Relaxed structures from a DFT study of interstitial H near the interface of amorphous HfO2 on amorphous InGa3Zn2O8

They can include metastable forms and reference structures, such as a clean host or a free molecule. Learned potentials proposed many of the starting structures, and made any amorphous part.

A periodic cell (Ga30HHf40In10O160Zn20, charge -1), relaxed in r2SCAN:
261
Lattice="11 0 0 0 11 0 0 0 25.96" pbc="T T T"
Ga 0.857 4.803 0.232
O 0.617 1.27 0.324
Ga 1.794 9.406 0.513
O 4.41 5.811 0.696
O 4.333 10.961 0.652
O 0.408 8.198 0.8
O 10.17 5.821 0.864
O 3.378 8.449 0.886
Zn 4.791 1.87 1.047
In 9.676 2.398 1.049
O 7.872 9.741 1.322
O 1.664 5.688 1.607
O 7.222 6.021 1.65
Zn 7.035 7.981 1.728
Zn 7.523 0.538 1.772
H 6.955 1.952 1.83
In 9.967 9.703 1.84
O 1.11 10.374 1.968
Ga 1.344 1.311 2.103
Zn 5.598 5.004 2.059
Ga 4.484 9.703 2.063
O 3.103 1.81 2.242
O 0.458 2.969 2.307
O 8.612 3.692 2.348
Ga 0.276 6.838 2.271
O 9.496 0.735 2.4
O 5.292 3.154 2.428
In 3.238 6.798 2.436
Ga 8.893 5.516 2.543
O 9.344 7.699 2.457
O 5.196 8.014 2.803
O 5.756 10.926 3.013
O 1.52 7.853 3.217
Zn 7.08 2.934 3.267
Zn 3.465 3.392 3.329
O 4.276 5.274 3.528
O 10.576 5.614 3.533
O 3.357 9.96 3.54
Zn 4.014 0.763 3.749
Ga 0.424 4.027 3.809
Ga 1.47 9.657 3.793
O 1.193 0.742 4.098
O 10.327 9.664 4.093
O 8.126 6.055 4.253
In 10.091 0.845 4.471
In 9.03 7.958 4.524
Ga 6.734 10.581 4.513
O 2.09 4.244 4.586
Ga 5.335 7.827 4.667
O 7.033 8.801 4.717
O 8.067 0.812 4.981
O 10.406 2.967 4.983
O 3.388 7.102 4.969
O 3.696 2.014 5.142
O 6.641 3.491 5.055
Ga 3.505 5.284 5.274
Ga 7.178 5.16 5.495
O 5.805 6.381 5.709
O 1.629 9.46 5.691
O 5.843 0.274 5.98
In 1.905 1.269 6.014
Zn 5.066 2.92 6.132
Ga 2.76 8.191 6.264
O 4.606 8.728 6.447
O 9.733 7.916 6.472
O 10.816 0.397 6.594
Zn 10.94 9.403 6.645
Ga 7.46 1.137 6.732
Ga 10.483 3.428 6.743
O 4.074 4.533 6.875
O 7.913 5.217 7.227
Ga 4.773 10.419 7.169
O 1.104 2.715 7.303
O 10.533 5.16 7.313
O 3.076 0.109 7.426
Zn 5.694 7.254 7.396
O 9.1 2.372 7.529
O 6.311 2.35 7.551
Ga 9.125 6.612 7.612
O 2.036 7.453 7.773
O 8.305 10.802 7.812
Ga 9.912 0.701 8.207
O 7.42 7.665 8.237
Zn 0.931 5.899 8.301
In 7.705 3.635 8.637
O 0.414 9.83 8.661
O 5.802 10.448 8.673
Ga 4.22 4.686 8.795
O 4.568 6.672 8.888
Ga 7.472 9.442 8.866
Ga 2.201 10.368 8.889
Zn 1.783 2.679 9.019
Zn 5.471 1.583 9.182
O 3.787 2.887 9.167
O 10.212 6.916 9.211
Ga 2.879 7.411 9.48
O 6.034 4.632 9.604
O 2.388 5.479 9.614
O 3.477 9.212 9.566
O 1.957 0.799 9.975
O 9.918 1.045 10.041
Ga 10.744 8.703 10.001
O 7.201 2.07 10.05
O 8.969 9.342 10.132
In 6.338 6.663 10.185
O 8.879 4.18 10.419
O 6.445 8.842 10.49
O 1.358 7.85 10.615
Ga 9.568 5.887 10.673
Ga 4.896 9.932 10.654
O 4.873 0.755 10.811
O 1.141 3.162 10.757
Ga 8.306 0.95 11
Zn 0.496 0.456 11.137
In 3.317 2.014 11.215
O 8.161 6.867 11.191
Ga 1.856 4.819 11.417
Zn 7.211 3.497 11.503
O 3.551 4.038 11.704
O 10.985 5.34 11.685
Ga 7.974 8.813 11.686
O 5.074 6.707 11.856
O 0.094 9.619 11.854
In 10.263 3.158 11.996
O 7.703 10.692 12.195
O 4.531 9.402 12.367
O 8.329 2.125 12.483
Ga 4.748 5.084 12.522
Ga 1.142 8.056 12.496
O 10.957 1.305 12.806
O 2.118 6.331 12.821
O 2.785 0.935 12.912
O 6.258 4.151 12.956
Zn 5.696 8.087 13.171
O 1.286 3.729 13.326
O 10.594 7.419 13.403
O 7.601 8.259 13.378
Zn 10.364 10.418 13.453
Zn 3.463 10.23 13.62
O 9.709 4.204 13.795
Hf 0.253 5.526 13.866
O 2.117 8.63 14.049
Hf 7.405 0.815 14.063
Hf 1.54 1.941 14.088
O 4.315 5.248 14.372
Zn 8.925 7.451 14.526
O 5.713 2.029 14.673
Hf 3.185 6.927 14.698
O 8.916 10.681 14.712
O 4.922 7.952 14.945
Hf 5.764 4.022 15.024
O 0.539 10.814 15.033
O 6.123 10.619 15.243
O 8.449 2.138 15.318
O 1.667 5.673 15.358
O 3.007 2.426 15.484
O 3.307 10.575 15.516
O 7.351 5.065 15.575
O 10.08 5.95 15.607
O 0.36 2.221 15.73
Hf 9.154 4.077 15.801
Hf 9.93 0.85 16.086
Hf 4.6 0.993 16.094
O 7.951 7.873 16.141
Hf 1.566 9.467 16.136
Hf 6.167 8.864 16.402
O 2.707 7.679 16.583
O 10.998 8.111 16.679
O 5.414 3.934 17.001
Hf 1.823 2.987 17.137
O 10.968 4.124 17.052
Hf 0.697 6.214 17.076
O 5.479 7.182 17.526
O 10.126 10.379 17.47
O 5.956 1.207 17.58
O 8.443 4.266 17.704
Hf 9.137 8.487 17.723
Hf 6.857 5.628 17.784
O 9.515 1.833 17.858
O 3.5 1.878 17.875
O 4.942 9.712 17.891
O 7.496 9.697 17.865
O 2.146 10.098 17.873
O 2.201 4.819 17.994
Hf 3.691 8.076 18.419
O 1.04 1.759 18.526
O 8.242 6.84 18.662
Hf 5.286 2.837 18.784
Hf 10.057 3.641 18.891
O 10.751 5.758 18.889
O 1.657 7.499 18.951
Hf 10.091 0.415 19.224
Hf 6.415 10.937 19.188
Hf 2.692 0.489 19.304
O 6.077 4.769 19.395
O 10.14 8.422 19.513
O 3.845 6.461 19.666
O 6.931 2.092 19.767
Hf 1.787 5.608 19.903
O 4.646 0.922 19.956
O 3.263 9.425 20.059
O 8.374 10.796 20.072
O 0.785 10.782 20.166
O 0.738 3.882 20.287
O 8.86 4.518 20.258
O 9.871 2.071 20.432
O 4.213 3.428 20.428
Hf 9.471 6.485 20.441
Hf 0.971 8.757 20.493
O 6.141 9.723 20.875
O 2.384 1.601 21.101
Hf 4.745 5.313 21.175
O 0.419 6.763 21.24
Hf 7.612 3.242 21.274
O 8.048 7.649 21.291
Hf 0.572 2.263 21.507
O 2.664 5.54 21.716
Hf 8.1 9.604 21.745
Hf 4.369 9.033 21.851
O 10.29 9.41 21.881
Hf 4.223 2.005 22.004
O 6.645 4.891 21.969
O 5.289 7.162 22.017
O 2.306 8.39 22.087
O 6.242 2.123 22.48
O 9.15 5.705 22.485
O 4.244 10.954 22.491
O 8.723 2.783 22.897
O 4.264 3.965 22.91
Hf 7.234 6.667 22.942
O 0.501 3.453 23.091
Hf 1.648 6.721 23.059
O 0.438 0.919 23.189
O 7.156 8.719 23.425
O 8.671 10.742 23.363
Hf 10.67 10.123 23.681
Hf 9.706 4.322 23.834
O 0.405 8.191 23.932
O 3.202 1.708 23.994
O 4.229 8.915 23.977
O 3.132 6.323 24.343
Hf 7.135 2.144 24.387
O 0.32 5.756 24.474
O 5.819 5.952 24.498
Hf 3.966 10.856 24.546
O 6.087 0.287 24.629
Hf 1.287 2.139 24.659
O 8.431 6.678 24.713
Hf 4.16 4.438 24.811
O 1.943 10.328 24.915
O 8.076 3.892 25.04
Hf 7.538 9.934 25.076
Hf 10.209 7.326 25.323
Hf 4.612 7.448 25.329
O 9.585 9.374 25.339
O 5.479 2.965 25.406
O 10.693 3.457 25.503
O 2.334 3.797 25.465
O 8.311 1.121 25.721
Zn 7.293 5.452 25.788
O 6.197 8.5 25.932

A periodic cell (Ga30HHf40In10O160Zn20, charge +1), relaxed in HSE06:
261
Lattice="11 0 0 0 11 0 0 0 25.96" pbc="T T T"
O 8.179 1.268 0.048
Ga 1.084 4.827 0.034
O 5.695 8.775 0.336
O 0.66 1.236 0.36
Ga 1.622 9.292 0.406
O 4.102 0.019 0.609
O 9.597 5.814 0.601
O 0.292 8.015 0.671
O 4.323 5.75 0.768
Zn 4.7 1.866 0.925
O 3.167 8.346 0.853
In 9.756 2.339 1.136
O 7.852 9.588 1.264
O 1.517 5.631 1.564
Zn 7.444 0.465 1.668
O 7.078 5.98 1.729
Zn 6.912 7.923 1.722
Ga 4.473 9.56 1.779
In 9.893 9.644 1.803
H 6.819 3.009 1.883
O 1.033 10.264 1.928
Ga 1.424 1.19 2.088
O 5.872 2.941 2.101
Zn 5.516 4.863 2.122
O 3.16 1.88 2.232
Ga 0.206 6.854 2.219
O 8.545 3.572 2.387
O 9.337 0.68 2.473
O 0.442 2.752 2.474
Ga 8.786 5.483 2.46
In 3.18 6.665 2.455
O 9.411 7.645 2.492
O 5.062 7.893 2.835
O 5.929 0.064 2.859
O 1.508 7.777 3.173
O 10.501 5.491 3.313
O 3.444 9.971 3.337
Zn 3.091 3.264 3.498
O 4.108 4.934 3.519
Zn 4.142 0.729 3.64
Ga 1.581 9.579 3.707
Ga 0.278 3.963 3.826
O 1.255 0.641 4.076
Zn 8.135 2.851 4.107
O 10.29 9.592 4.085
O 8.175 5.995 4.279
Ga 6.796 10.631 4.413
In 10.16 0.654 4.477
In 9.011 7.914 4.522
Ga 5.34 7.856 4.649
O 7.041 8.838 4.573
O 1.863 4.189 4.748
O 3.326 6.948 4.935
O 8.089 0.917 4.974
O 10.12 2.956 4.963
O 3.706 1.964 5.071
O 6.671 3.535 5.099
Ga 3.399 5.17 5.304
Ga 7.159 5.21 5.543
O 1.67 9.379 5.6
O 5.804 6.419 5.68
O 5.863 0.221 5.893
In 1.947 1.165 6.003
Zn 5.096 2.878 6.099
Ga 2.745 8.081 6.215
O 4.578 8.685 6.337
O 9.738 7.853 6.454
O 10.832 0.319 6.553
Zn 10.991 9.31 6.612
Ga 7.445 1.045 6.779
Ga 10.453 3.359 6.759
O 4.083 4.469 6.855
Ga 4.789 10.36 7.094
O 1.074 2.607 7.242
O 10.537 5.091 7.3
O 7.917 5.186 7.256
O 3.092 0.035 7.386
Zn 5.667 7.228 7.396
O 6.307 2.278 7.543
O 9.093 2.301 7.551
Ga 9.128 6.573 7.62
O 2.025 7.412 7.744
O 8.336 10.711 7.752
Ga 9.927 0.617 8.185
O 7.405 7.629 8.211
Zn 0.908 5.865 8.31
In 7.692 3.588 8.648
O 0.421 9.791 8.631
O 5.832 10.403 8.569
Ga 4.216 4.649 8.795
Ga 7.47 9.389 8.844
O 4.552 6.637 8.873
Ga 2.212 10.331 8.877
Zn 1.764 2.647 8.98
Zn 5.463 1.539 9.177
O 3.764 2.86 9.15
O 10.21 6.871 9.204
Ga 2.86 7.372 9.462
O 3.479 9.166 9.533
O 6.023 4.613 9.566
O 2.379 5.452 9.608
O 1.943 0.769 9.935
O 9.901 0.974 10.008
Ga 10.743 8.681 9.992
O 7.179 2.049 10.068
O 8.965 9.298 10.107
In 6.328 6.629 10.18
O 8.866 4.155 10.418
O 6.432 8.83 10.461
O 1.351 7.833 10.603
O 1.127 3.137 10.726
Ga 9.555 5.857 10.677
Ga 4.867 9.873 10.657
O 4.814 0.688 10.75
Ga 8.316 0.949 11.003
Zn 0.482 0.443 11.111
In 3.297 1.986 11.183
O 8.148 6.853 11.155
Ga 1.847 4.775 11.415
Zn 7.241 3.492 11.527
O 3.549 4.002 11.693
O 10.972 5.308 11.691
Ga 7.961 8.815 11.66
O 5.085 6.653 11.848
O 0.098 9.599 11.854
In 10.281 3.16 12.043
O 7.722 10.693 12.196
O 4.499 9.342 12.353
O 8.364 2.121 12.486
Ga 4.736 5.043 12.531
Ga 1.137 8.035 12.493
O 10.986 1.299 12.786
O 2.117 6.319 12.823
O 2.804 0.948 12.902
O 6.262 4.136 12.971
Zn 5.693 8.046 13.154
O 1.286 3.712 13.299
O 7.593 8.248 13.339
O 10.597 7.385 13.398
Zn 10.407 10.447 13.459
Zn 3.468 10.233 13.592
O 9.722 4.202 13.85
Hf 0.272 5.509 13.875
Hf 7.437 0.827 14.085
Hf 1.554 1.926 14.097
O 2.106 8.619 14.056
O 4.343 5.241 14.383
Zn 8.927 7.451 14.477
O 5.736 2.049 14.724
Hf 3.196 6.919 14.695
O 8.964 10.72 14.726
O 4.933 7.942 14.941
Hf 5.817 4.038 15.034
O 0.595 10.894 15.051
O 6.145 10.636 15.228
O 8.46 2.159 15.352
O 1.698 5.648 15.358
O 2.998 2.395 15.505
O 3.344 10.569 15.491
O 7.401 5.064 15.627
O 10.138 5.937 15.643
O 0.335 2.319 15.704
Hf 9.215 4.079 15.869
Hf 9.963 0.906 16.1
Hf 4.62 0.987 16.113
O 7.983 7.914 16.097
Hf 1.615 9.489 16.115
Hf 6.183 8.878 16.372
O 2.711 7.671 16.582
O 0.034 8.148 16.65
O 5.465 4.019 17.039
Hf 1.841 3.01 17.149
O 10.995 4.129 17.141
Hf 0.744 6.241 17.058
O 5.51 7.226 17.537
O 10.165 10.433 17.474
O 5.998 1.255 17.586
Hf 9.174 8.569 17.631
O 8.482 4.346 17.803
Hf 6.838 5.641 17.777
O 4.972 9.762 17.848
O 7.53 9.755 17.799
O 3.549 1.91 17.882
O 9.557 1.887 17.89
O 2.242 10.064 17.866
O 2.229 4.855 17.997
Hf 3.701 8.126 18.419
O 1.097 1.726 18.492
O 8.244 6.94 18.629
Hf 5.336 2.862 18.793
O 10.79 5.8 18.877
Hf 10.067 3.697 18.966
O 1.678 7.541 18.978
Hf 6.444 10.942 19.146
Hf 10.121 0.453 19.24
Hf 2.726 0.498 19.283
O 6.132 4.808 19.448
O 10.148 8.492 19.464
O 3.866 6.485 19.663
O 6.972 2.176 19.811
Hf 1.812 5.648 19.894
O 4.692 0.94 19.965
O 3.315 9.438 20.077
O 0.837 10.79 20.121
O 8.38 10.823 20.066
Hf 9.476 6.646 20.249
O 0.793 3.897 20.275
O 4.248 3.433 20.422
O 9.932 2.102 20.461
O 9.003 4.647 20.512
Hf 0.993 8.799 20.513
O 6.173 9.643 20.744
O 2.412 1.59 21.107
Hf 4.767 5.318 21.151
O 0.371 6.785 21.247
Hf 7.604 3.326 21.34
Hf 0.625 2.316 21.533
O 8.22 7.609 21.519
O 2.669 5.574 21.711
Hf 8.099 9.623 21.723
Hf 4.44 9.031 21.841
O 10.299 9.523 21.83
Hf 4.262 1.972 21.966
O 6.692 4.989 22.048
O 5.249 7.134 22.039
O 2.303 8.41 22.089
O 6.269 2.15 22.52
O 4.376 10.931 22.496
O 4.278 3.952 22.87
O 8.714 2.83 22.963
Hf 1.611 6.745 23.03
Hf 7.082 6.816 23.088
O 0.41 0.943 23.189
O 0.541 3.441 23.165
O 6.798 8.887 23.244
O 8.627 10.642 23.432
O 9.002 5.993 23.549
Hf 10.714 10.113 23.685
O 0.271 8.142 23.844
O 3.193 1.615 23.945
O 4.145 8.851 23.989
Hf 9.726 4.219 24.051
Hf 7.097 2.117 24.44
O 3.075 6.278 24.377
O 0.375 5.747 24.53
Hf 3.983 10.795 24.524
O 5.804 5.996 24.618
Hf 1.331 2.061 24.656
Hf 4.213 4.443 24.742
O 6.109 0.229 24.752
O 1.823 10.269 24.838
Hf 7.533 9.716 25.044
O 7.898 7.594 25.078
O 8.025 3.845 25.157
Hf 9.95 7.284 25.171
O 5.418 2.916 25.323
O 2.449 3.699 25.435
Hf 4.456 7.419 25.393
O 9.67 9.512 25.396
O 10.79 3.451 25.631
Zn 7.491 5.563 25.834

A periodic cell (Ga30HHf40In10O160Zn20, charge -1), relaxed in HSE06:
261
Lattice="11 0 0 0 11 0 0 0 25.96" pbc="T T T"
Ga 0.852 4.827 0.191
O 0.622 1.279 0.338
Ga 1.776 9.415 0.525
O 4.395 5.821 0.689
O 4.338 10.961 0.659
O 10.155 5.845 0.847
O 0.366 8.233 0.804
O 3.361 8.454 0.885
Zn 4.807 1.871 1.06
In 9.694 2.389 1.061
O 7.9 9.717 1.305
O 1.646 5.71 1.568
Zn 7.545 0.525 1.745
O 7.219 6.024 1.654
Zn 7.012 7.983 1.718
H 6.9 1.919 1.823
In 9.963 9.69 1.89
O 1.099 10.375 1.988
Ga 1.347 1.298 2.117
Zn 5.575 5.028 2.061
Ga 4.471 9.705 2.069
O 3.101 1.801 2.257
O 0.444 2.93 2.342
O 8.601 3.688 2.324
Ga 0.257 6.835 2.264
O 9.49 0.726 2.413
O 5.285 3.176 2.431
In 3.214 6.8 2.415
Ga 8.888 5.509 2.547
O 9.36 7.685 2.497
O 5.173 8.012 2.803
O 5.75 10.909 3.024
O 1.513 7.847 3.2
Zn 7.073 2.941 3.256
Zn 3.458 3.392 3.323
O 4.235 5.287 3.517
O 10.579 5.582 3.506
O 3.345 9.957 3.541
Zn 4.008 0.757 3.759
Ga 0.409 4.002 3.824
Ga 1.47 9.645 3.804
O 1.184 0.724 4.13
O 10.307 9.659 4.108
O 8.146 6.035 4.269
In 10.086 0.831 4.486
In 9.012 7.949 4.542
Ga 6.728 10.566 4.516
O 2.079 4.228 4.587
Ga 5.319 7.81 4.663
O 7.021 8.786 4.701
O 8.066 0.782 5
O 10.401 2.948 5.003
O 3.381 7.092 4.985
O 6.635 3.494 5.052
O 3.689 1.999 5.162
Ga 3.477 5.279 5.267
Ga 7.181 5.152 5.505
O 5.814 6.379 5.703
O 1.61 9.421 5.69
O 5.836 0.251 5.983
In 1.9 1.27 6.024
Zn 5.065 2.925 6.134
Ga 2.756 8.181 6.274
O 4.597 8.718 6.446
O 9.716 7.905 6.479
O 10.8 0.384 6.616
Ga 7.438 1.111 6.737
Zn 10.935 9.392 6.663
Ga 10.479 3.417 6.759
O 4.066 4.539 6.867
O 7.917 5.203 7.235
Ga 4.763 10.404 7.171
O 1.094 2.693 7.315
O 10.534 5.15 7.313
O 3.061 0.082 7.42
Zn 5.685 7.242 7.394
O 9.094 2.377 7.549
O 6.312 2.337 7.554
Ga 9.123 6.597 7.617
O 2.041 7.439 7.778
O 8.285 10.799 7.826
Ga 9.882 0.711 8.204
O 7.408 7.655 8.238
Zn 0.922 5.904 8.307
In 7.693 3.627 8.648
O 0.43 9.796 8.675
O 5.792 10.43 8.669
Ga 4.218 4.686 8.787
O 4.561 6.668 8.896
Ga 7.464 9.424 8.868
Ga 2.199 10.36 8.897
Zn 1.79 2.668 9.027
Zn 5.473 1.581 9.192
O 3.786 2.892 9.176
O 10.201 6.896 9.221
Ga 2.872 7.402 9.482
O 6.029 4.642 9.577
O 2.386 5.469 9.618
O 3.464 9.202 9.581
O 1.958 0.792 9.98
O 9.902 1.018 10.037
Ga 10.743 8.685 10.006
O 7.191 2.078 10.07
O 8.965 9.317 10.129
In 6.328 6.654 10.188
O 8.872 4.168 10.429
O 6.439 8.833 10.487
O 1.353 7.825 10.622
Ga 9.558 5.871 10.683
Ga 4.889 9.92 10.655
O 4.854 0.74 10.801
O 1.123 3.158 10.761
Ga 8.302 0.956 11.006
Zn 0.481 0.443 11.125
In 3.316 2.001 11.217
O 8.148 6.855 11.178
Ga 1.848 4.808 11.41
Zn 7.244 3.499 11.537
O 3.532 4.015 11.719
O 10.978 5.329 11.694
Ga 7.966 8.811 11.674
O 5.084 6.672 11.864
O 0.095 9.6 11.851
In 10.282 3.149 12.023
O 7.7 10.694 12.191
O 4.536 9.389 12.365
O 8.355 2.115 12.491
Ga 4.736 5.058 12.531
Ga 1.136 8.034 12.498
O 10.979 1.292 12.806
O 2.112 6.312 12.826
O 2.802 0.937 12.916
O 6.235 4.117 12.969
Zn 5.697 8.07 13.167
O 1.272 3.711 13.34
O 10.597 7.402 13.409
O 7.604 8.254 13.359
Zn 10.385 10.416 13.454
Zn 3.458 10.216 13.611
O 9.707 4.197 13.803
Hf 0.256 5.513 13.871
O 2.117 8.611 14.044
Hf 7.414 0.799 14.073
Hf 1.553 1.926 14.097
O 4.311 5.235 14.377
Zn 8.924 7.455 14.516
O 5.726 2.015 14.698
Hf 3.185 6.915 14.7
O 8.927 10.676 14.709
O 4.926 7.931 14.944
Hf 5.752 4.005 15.04
O 0.542 10.794 15.043
O 6.13 10.607 15.249
O 8.469 2.122 15.322
O 1.667 5.672 15.361
O 3.02 2.416 15.49
O 3.304 10.566 15.51
O 7.34 5.039 15.588
O 10.085 5.929 15.612
O 0.386 2.192 15.743
Hf 9.149 4.068 15.806
Hf 9.941 0.835 16.09
Hf 4.604 0.969 16.102
O 7.961 7.873 16.136
Hf 1.576 9.446 16.14
Hf 6.168 8.842 16.406
O 2.718 7.673 16.581
O 0.003 8.094 16.689
O 5.416 3.929 17.021
Hf 1.827 2.966 17.142
O 10.965 4.101 17.053
Hf 0.687 6.189 17.077
O 5.491 7.165 17.532
O 10.109 10.364 17.473
O 5.954 1.192 17.588
O 8.447 4.252 17.709
Hf 9.135 8.471 17.725
Hf 6.854 5.596 17.8
O 9.53 1.818 17.86
O 3.503 1.86 17.874
O 4.94 9.693 17.881
O 7.486 9.668 17.871
O 2.151 10.079 17.873
O 2.187 4.806 17.991
Hf 3.693 8.057 18.422
O 1.052 1.736 18.529
O 8.244 6.821 18.662
Hf 5.283 2.813 18.796
Hf 10.062 3.625 18.897
O 10.755 5.736 18.896
O 1.664 7.481 18.953
Hf 10.095 0.402 19.224
Hf 6.411 10.919 19.186
Hf 2.69 0.472 19.305
O 6.092 4.732 19.415
O 10.139 8.396 19.513
O 3.842 6.429 19.657
O 6.923 2.072 19.781
Hf 1.784 5.594 19.901
O 4.642 0.91 19.953
O 3.275 9.405 20.055
O 8.374 10.779 20.059
O 0.79 10.758 20.159
O 0.743 3.865 20.288
O 8.868 4.499 20.266
O 9.895 2.049 20.427
O 4.215 3.415 20.437
Hf 9.467 6.472 20.441
Hf 0.966 8.738 20.486
O 6.14 9.718 20.873
O 2.385 1.583 21.103
Hf 4.73 5.305 21.184
O 0.418 6.753 21.239
Hf 7.58 3.256 21.273
O 8.05 7.641 21.295
Hf 0.579 2.252 21.511
O 2.658 5.54 21.714
Hf 8.095 9.598 21.736
Hf 4.369 9.034 21.853
O 10.284 9.402 21.872
Hf 4.218 1.996 22.011
O 6.627 4.9 21.979
O 5.277 7.161 22.01
O 2.304 8.386 22.075
O 6.232 2.134 22.491
O 9.135 5.699 22.489
O 4.249 10.952 22.5
O 8.705 2.788 22.882
O 4.25 3.96 22.91
Hf 7.223 6.671 22.941
O 0.493 3.437 23.097
Hf 1.648 6.729 23.052
O 0.436 0.916 23.197
O 8.662 10.74 23.345
O 7.137 8.725 23.41
Hf 10.66 10.119 23.664
Hf 9.702 4.308 23.822
O 0.42 8.198 23.934
O 3.197 1.701 23.997
O 4.215 8.917 23.976
O 3.127 6.324 24.341
Hf 7.13 2.151 24.392
O 0.307 5.761 24.456
O 5.809 5.961 24.503
O 6.093 0.292 24.637
Hf 3.967 10.855 24.555
Hf 1.285 2.137 24.667
O 8.418 6.708 24.706
Hf 4.157 4.444 24.806
O 1.953 10.341 24.939
O 8.07 3.904 25.018
Hf 7.537 9.925 25.058
Hf 10.2 7.338 25.31
Hf 4.599 7.454 25.329
O 9.569 9.363 25.288
O 5.473 2.973 25.405
O 10.689 3.462 25.509
O 2.328 3.803 25.451
O 8.318 1.138 25.726
Zn 7.308 5.467 25.783
O 6.179 8.514 25.93
